Relaxed surfaces of CuInZr2S6 (P-1)

Miller indices refer to the conventional cell with roughly a = 7.5 Å, b = 9.9 Å, c = 7.2 Å, alpha = 59.3°, beta = 74.4°, gamma = 78.3°. A slab's termination, or an adsorbate's site, needn't be the most stable one. Unless it was free, the lattice is the bulk crystal's, which may come from another functional.

A (001) slab (4 Cu, 4 In, 24 S and 8 Zr atoms), relaxed in r2SCAN:
40
Lattice="7.5255 0 0 1.9924 9.6914 0 0 0 25.8115" pbc="T T F"
Cu 3.822 4.437 7.842
S 3.693 8.656 8.349
S 3.794 2.27 8.394
S 1.904 5.449 8.385
S 7.539 2.271 8.47
S 5.674 5.491 8.455
S 7.667 8.682 8.453
In 5.664 9.621 9.63
Zr 3.741 6.542 9.805
Zr 7.515 0.143 9.917
Zr 1.894 3.307 9.888
Zr 5.677 3.334 9.914
In 7.691 6.752 10.126
S 1.906 1.188 11.3
S 5.688 1.222 11.336
S 3.764 4.403 11.284
S 7.57 4.398 11.32
S 5.639 7.639 11.328
S 2.123 7.715 11.416
Cu 7.557 2.21 12.232
Cu 5.716 7.776 13.58
S 3.624 2.271 14.395
S 7.634 2.347 14.483
S 1.983 5.583 14.528
S 5.702 5.588 14.491
S 3.841 8.798 14.511
S 7.585 8.764 14.475
In 5.581 3.234 15.685
Zr 3.765 0.151 15.894
Zr 3.853 6.679 15.923
Zr 7.595 6.652 15.897
Zr 2.006 3.444 16.006
In 0.083 0.365 16.181
S 5.733 7.715 17.342
S 5.606 1.304 17.358
S 3.843 4.537 17.427
S 7.599 4.495 17.357
S 1.953 7.716 17.417
S 2.054 1.33 17.463
Cu 1.925 5.549 17.969
